Relaxed surfaces of Fe4Co (I4/mmm)

Miller indices refer to the conventional cell with roughly a = 2.8 Å, c = 14.3 Å. A slab's termination, or an adsorbate's site, needn't be the most stable one. Unless it was free, the lattice is the bulk crystal's, which may come from another functional.

A (105) slab (6 Co and 24 Fe atoms, net moment 76.4 μB), relaxed in r2SCAN:
30
Lattice="2.8346 0 0 -1.4173 10.0772 0 0 0 24.2601" pbc="T T F"
Fe 1.417 0.074 7.077
Fe 0 2.118 7.134
Fe 0 6.067 7.097
Fe 1.417 8.123 7.096
Co 1.417 4.099 7.163
Fe 0 0.111 9.114
Co 1.417 2.1 9.108
Fe 0 4.098 9.088
Fe 1.417 6.147 9.105
Fe 0 8.153 9.093
Co 1.417 0.11 11.119
Fe 0 2.103 11.106
Fe 1.417 4.146 11.132
Fe 0 6.159 11.123
Fe 1.417 8.197 11.143
Fe 0 0.108 13.117
Fe 1.417 2.147 13.137
Fe 0 4.159 13.129
Co 0 8.195 13.141
Fe 1.417 6.202 13.154
Fe 1.417 8.194 15.146
Fe 1.417 0.152 15.167
Fe 0 2.158 15.155
Fe 1.417 4.208 15.172
Co 0 6.206 15.152
Co 0 4.206 17.097
Fe 1.417 6.188 17.126
Fe 0 0.183 17.164
Fe 1.417 2.239 17.163
Fe 0 8.232 17.183

A (110) slab (6 Co and 24 Fe atoms, net moment 76.7 μB), relaxed in r2SCAN:
30
Lattice="4.0087 0 0 -2.0043 7.1647 0 0 0 24.1617" pbc="T T F"
Fe 0 2.883 7.049
Fe 2.004 4.282 7.049
Fe 2.004 1.378 7.084
Fe 0 5.787 7.084
Co 0 0 7.151
Co 2.004 0 9.078
Fe 0 1.41 9.07
Fe 2.004 2.874 9.056
Fe 0 4.29 9.056
Fe 2.004 5.754 9.07
Co 0 0 11.081
Fe 2.004 1.407 11.08
Fe 0 2.875 11.081
Fe 2.004 4.289 11.081
Fe 0 5.758 11.08
Co 2.004 0 13.081
Fe 0 1.407 13.082
Fe 2.004 2.875 13.081
Fe 0 4.289 13.081
Fe 2.004 5.758 13.082
Co 0 0 15.083
Fe 2.004 1.41 15.092
Fe 0 2.874 15.106
Fe 2.004 4.29 15.106
Fe 0 5.754 15.092
Co 2.004 0 17.011
Fe 0 1.378 17.077
Fe 2.004 2.883 17.113
Fe 0 4.282 17.113
Fe 2.004 5.787 17.077

A (103) slab (5 Co and 20 Fe atoms, net moment 64.2 μB), relaxed in r2SCAN:
25
Lattice="2.8346 0 0 -1.4173 8.3314 0 0 0 25.8352" pbc="T T F"
Fe 0 2.519 7.165
Fe 1.417 0.51 7.569
Co 1.417 6.928 8.1
Fe 0 4.975 8.473
Fe 1.417 2.995 9.02
Fe 0 1.038 9.514
Fe 0 7.368 9.966
Co 1.417 5.433 10.448
Fe 0 3.515 10.988
Fe 1.417 1.529 11.466
Fe 1.417 7.907 11.95
Fe 0 5.92 12.399
Co 1.417 3.992 12.918
Fe 0 2.063 13.437
Fe 1.417 0.076 13.885
Fe 1.417 6.455 14.369
Fe 0 4.468 14.847
Co 1.417 2.551 15.388
Fe 0 0.616 15.869
Fe 0 6.946 16.321
Fe 1.417 4.988 16.816
Fe 0 3.008 17.362
Co 1.417 1.055 17.735
Fe 1.417 7.473 18.266
Fe 0 5.464 18.67

A (101) slab (4 Co and 16 Fe atoms, net moment 52.1 μB), relaxed in r2SCAN:
20
Lattice="2.8346 0 0 -1.4173 7.3036 0 0 0 24.7186" pbc="T T F"
Fe 1.417 1.119 7.168
Fe 1.417 4.033 7.647
Co 1.417 6.768 8.196
Fe 0 2.3 8.704
Fe 0 5.116 9.301
Fe 1.417 0.555 9.837
Fe 1.417 3.393 10.406
Co 1.417 6.204 10.978
Fe 0 1.721 11.518
Fe 0 4.55 12.087
Fe 1.417 0.004 12.631
Fe 1.417 2.832 13.2
Co 1.417 5.652 13.741
Fe 0 1.16 14.312
Fe 0 3.999 14.882
Fe 0 6.741 15.418
Fe 1.417 2.253 16.015
Co 1.417 5.089 16.523
Fe 0 0.52 17.072
Fe 0 3.434 17.551

A (107) slab (7 Co and 28 Fe atoms, net moment 89.9 μB), relaxed in r2SCAN with the first 13 atoms held:
35
Lattice="2.8346 0 0 -1.4173 12.2376 0 0 0 25.3955" pbc="T T F"
Fe 0 11.304 10.712
Fe 0 1.076 11.074
Co 1.417 3.046 11.38
Fe 0 5.016 11.687
Fe 1.417 7.025 12.049
Fe 0 9.006 12.372
Fe 1.417 11.016 12.733
Co 1.417 0.748 13.04
Fe 0 2.718 13.347
Fe 1.417 4.727 13.708
Fe 0 6.708 14.031
Fe 1.417 8.718 14.393
Co 0 10.687 14.7
Fe 0 1.626 7.175
Fe 1.417 3.639 7.394
Fe 0 5.668 7.768
Co 1.417 7.612 8.123
Fe 0 9.563 8.367
Fe 1.417 11.606 8.663
Fe 1.417 1.357 9.07
Fe 0 3.37 9.413
Co 1.417 5.333 9.714
Fe 0 7.31 10.021
Fe 1.417 9.333 10.37
Fe 0 0.417 15.024
Fe 1.417 2.424 15.378
Fe 0 4.4 15.697
Fe 1.417 6.418 16.033
Co 0 8.411 16.363
Fe 1.417 10.377 16.688
Fe 1.417 0.137 17.04
Fe 0 2.135 17.354
Fe 1.417 4.162 17.69
Co 0 6.136 17.943
Fe 1.417 8.038 18.243

A (102) slab (8 Co and 32 Fe atoms, net moment 104.2 μB), relaxed in r2SCAN with the first 16 atoms held:
40
Lattice="2.8346 0 0 0 15.4101 0 0 0 24.4289" pbc="T T F"
Fe 0 10.655 10.229
Fe 1.417 15.15 10.483
Fe 0 4.316 10.769
Fe 1.417 8.811 11.024
Co 0 13.325 11.285
Fe 1.417 2.428 11.547
Fe 0 6.923 11.801
Fe 1.417 11.499 12.087
Fe 0 0.584 12.342
Co 1.417 5.098 12.603
Fe 0 9.612 12.865
Fe 1.417 14.107 13.119
Fe 0 3.273 13.405
Fe 1.417 7.768 13.659
Co 0 12.282 13.921
Fe 1.417 1.385 14.183
Fe 0 2.721 7.153
Co 1.417 7.289 7.445
Fe 0 11.837 7.662
Fe 1.417 0.8 7.892
Fe 0 5.423 8.091
Fe 1.417 9.873 8.296
Co 0 14.369 8.666
Fe 1.417 3.52 8.894
Fe 0 7.996 9.177
Fe 1.417 12.548 9.454
Fe 0 1.645 9.703
Co 1.417 6.141 9.964
Fe 0 5.888 14.443
Fe 1.417 10.455 14.717
Fe 0 14.932 14.982
Co 1.417 4.042 15.254
Fe 0 8.544 15.515
Fe 1.417 13.05 15.804
Fe 0 2.191 16.072
Fe 1.417 6.712 16.373
Co 0 11.172 16.495
Fe 1.417 0.248 16.754
Fe 0 4.781 17.004
Fe 1.417 9.379 17.258

A (112) slab (6 Co and 24 Fe atoms, net moment 77 μB), relaxed in r2SCAN with the first 12 atoms held:
30
Lattice="4.0087 0 0 0 7.4398 0 0 0 25.3255" pbc="T T F"
Fe 2.004 0.27 10.535
Fe 0 1.685 10.93
Fe 2.004 3.055 11.314
Fe 0 4.47 11.709
Co 2.004 5.82 12.087
Fe 0 7.17 12.465
Fe 2.004 1.145 12.861
Fe 0 2.515 13.244
Fe 2.004 3.93 13.64
Co 0 5.28 14.017
Fe 2.004 6.63 14.395
Fe 0 0.605 14.791
Fe 0 2.784 7.208
Fe 2.004 4.245 7.424
Fe 0 5.567 7.891
Co 2.004 6.899 8.295
Fe 0 0.751 8.65
Fe 2.004 2.198 8.862
Fe 0 3.591 9.374
Fe 2.004 5.008 9.776
Co 0 6.348 10.172
Fe 2.004 1.974 15.178
Fe 0 3.382 15.567
Co 2.004 4.748 15.936
Fe 0 6.132 16.409
Fe 2.004 0.11 16.697
Fe 0 1.408 17.165
Fe 2.004 2.843 17.474
Co 0 4.161 17.764
Fe 2.004 5.496 18.127

A (215) slab (9 Co and 36 Fe atoms, net moment 117.7 μB), relaxed in r2SCAN:
45
Lattice="6.3383 0 0 -3.1691 7.8343 0 0 0 23.4394" pbc="T T F"
Fe 0.523 2.939 7.128
Fe 2.409 4.543 7.101
Fe -2.033 6.132 7.103
Fe -0.106 7.769 7.134
Co 4.995 1.45 7.233
Fe 0.024 5.184 8.139
Fe 0.655 0.505 8.193
Co 2.531 2.05 8.214
Fe 4.438 3.591 8.201
Fe 1.93 6.746 8.162
Fe 4.429 1.007 9.404
Co -0.012 2.555 9.4
Fe 1.885 4.097 9.405
Fe 3.797 5.688 9.376
Fe -0.627 7.236 9.384
Fe 1.898 1.531 10.548
Fe 1.267 6.212 10.546
Co 3.8 3.074 10.556
Fe -0.634 4.608 10.563
Fe 3.168 7.765 10.561
Fe 3.799 0.446 11.738
Fe -0.635 2.044 11.719
Co 1.268 3.59 11.72
Fe 3.171 5.135 11.721
Fe -1.264 6.733 11.701
Fe 1.269 0.968 12.893
Fe 3.169 2.571 12.876
Co -1.264 4.105 12.883
Fe 0.637 5.648 12.892
Fe 2.536 7.248 12.878
Fe 0.65 3.082 14.034
Co 2.547 4.624 14.04
Fe -1.894 6.172 14.035
Fe 5.077 1.491 14.064
Fe -0.006 7.778 14.056
Fe 4.436 3.588 15.238
Co 0.005 5.129 15.225
Fe 1.88 6.674 15.246
Fe 0.606 0.433 15.277
Fe 2.511 1.995 15.3
Co 3.879 5.729 16.206
Fe 4.568 1.047 16.337
Fe 0.126 2.636 16.339
Fe 2.012 4.24 16.312
Fe -0.528 7.244 16.305

A (1 1 10) slab (9 Co and 36 Fe atoms, net moment 117.7 μB), relaxed in r2SCAN:
45
Lattice="4.0087 0 0 0 12.3194 0 0 0 23.5157" pbc="T T F"
Fe 0 4.823 7.087
Fe 0 7.32 7.102
Fe 0 9.805 7.125
Co 0 2.429 7.243
Fe 0 12.293 7.207
Co 2.004 0.91 8.243
Fe 2.004 3.359 8.191
Fe 2.004 5.873 8.163
Fe 2.004 8.349 8.184
Fe 2.004 10.814 8.247
Fe 0 1.719 9.417
Fe 0 4.214 9.403
Fe 0 6.67 9.391
Co 0 11.588 9.442
Fe 0 9.148 9.453
Fe 2.004 0.089 10.58
Fe 2.004 2.574 10.595
Fe 2.004 5.037 10.566
Fe 2.004 7.522 10.604
Co 2.004 9.964 10.597
Fe 0 3.408 11.731
Fe 0 0.94 11.785
Fe 0 5.894 11.757
Co 0 8.334 11.758
Fe 0 10.774 11.758
Fe 2.004 1.775 12.921
Fe 2.004 4.26 12.936
Co 2.004 6.703 12.919
Fe 2.004 9.145 12.911
Fe 2.004 11.631 12.949
Fe 0 0.134 14.113
Fe 0 2.63 14.099
Co 0 5.079 14.073
Fe 0 7.52 14.063
Fe 0 9.998 14.124
Fe 2.004 0.989 15.325
Co 2.004 3.438 15.273
Fe 2.004 5.853 15.269
Fe 2.004 8.319 15.331
Fe 2.004 10.794 15.352
Co 0 1.919 16.273
Fe 0 4.374 16.308
Fe 0 6.863 16.391
Fe 0 9.348 16.414
Fe 0 11.844 16.428

A (100) slab (8 Co and 32 Fe atoms, net moment 105 μB), relaxed in r2SCAN:
40
Lattice="2.8346 0 0 0 14.3295 0 0 0 24.0609" pbc="T T F"
Fe 0 2.852 7.08
Fe 0 5.725 7.127
Fe 0 8.605 7.127
Fe 0 11.477 7.08
Co 0 0 7.156
Fe 1.417 4.293 8.443
Co 1.417 7.165 8.449
Fe 1.417 10.037 8.443
Fe 1.417 1.387 8.457
Fe 1.417 12.943 8.457
Co 0 0 9.938
Fe 0 2.874 9.893
Fe 0 5.75 9.913
Fe 0 8.579 9.913
Fe 0 11.456 9.893
Fe 1.417 1.405 11.318
Fe 1.417 4.291 11.32
Co 1.417 7.165 11.303
Fe 1.417 10.039 11.32
Fe 1.417 12.924 11.318
Fe 0 2.874 12.741
Fe 0 5.76 12.743
Fe 0 8.57 12.743
Fe 0 11.455 12.741
Co 0 0 12.758
Fe 1.417 1.414 14.148
Co 1.417 7.165 14.123
Fe 1.417 12.915 14.148
Fe 1.417 4.291 14.168
Fe 1.417 10.039 14.168
Co 0 0 15.612
Fe 0 2.872 15.618
Fe 0 5.778 15.603
Fe 0 8.552 15.603
Fe 0 11.457 15.618
Fe 1.417 1.44 16.934
Co 1.417 7.165 16.904
Fe 1.417 12.89 16.934
Fe 1.417 4.312 16.981
Fe 1.417 10.017 16.981

A (118) slab (8 Co and 32 Fe atoms, net moment 104.1 μB), relaxed in r2SCAN:
40
Lattice="4.0087 0 0 2.0043 10.7523 0 0 0 24.5495" pbc="T T F"
Fe 4.009 1.864 7.17
Fe 2.005 10.09 7.366
Co 2.004 7.719 7.752
Fe 2.004 5.275 7.938
Fe 2.004 2.845 8.183
Fe 2.004 0.442 8.331
Fe 4.009 8.714 8.616
Co 4.009 6.291 8.895
Fe 4.009 3.86 9.12
Fe 4.009 1.367 9.468
Fe 2.004 9.683 9.73
Fe 2.004 7.207 9.985
Co 2.004 4.775 10.254
Fe 2.004 2.347 10.583
Fe 4.009 10.621 10.804
Fe 4.009 8.179 11.079
Fe 4.009 5.705 11.303
Co 4.009 3.285 11.591
Fe 4.009 0.851 11.902
Fe 2.004 9.131 12.127
Fe 2.004 6.686 12.422
Fe 2.004 4.213 12.647
Co 2.004 1.78 12.959
Fe 4.009 10.112 13.247
Fe 4.009 7.638 13.471
Fe 4.009 5.196 13.745
Fe 4.009 2.718 13.967
Co 4.009 0.29 14.296
Fe 2.005 8.61 14.565
Fe 2.004 6.134 14.819
Fe 2.004 3.698 15.082
Fe 2.004 1.205 15.429
Co 4.009 9.526 15.654
Fe 4.009 7.103 15.934
Fe 4.009 4.623 16.218
Fe 4.009 2.219 16.367
Fe 2.005 10.542 16.611
Co 2.004 8.098 16.798
Fe 2.004 5.727 17.183
Fe 2.004 3.201 17.38
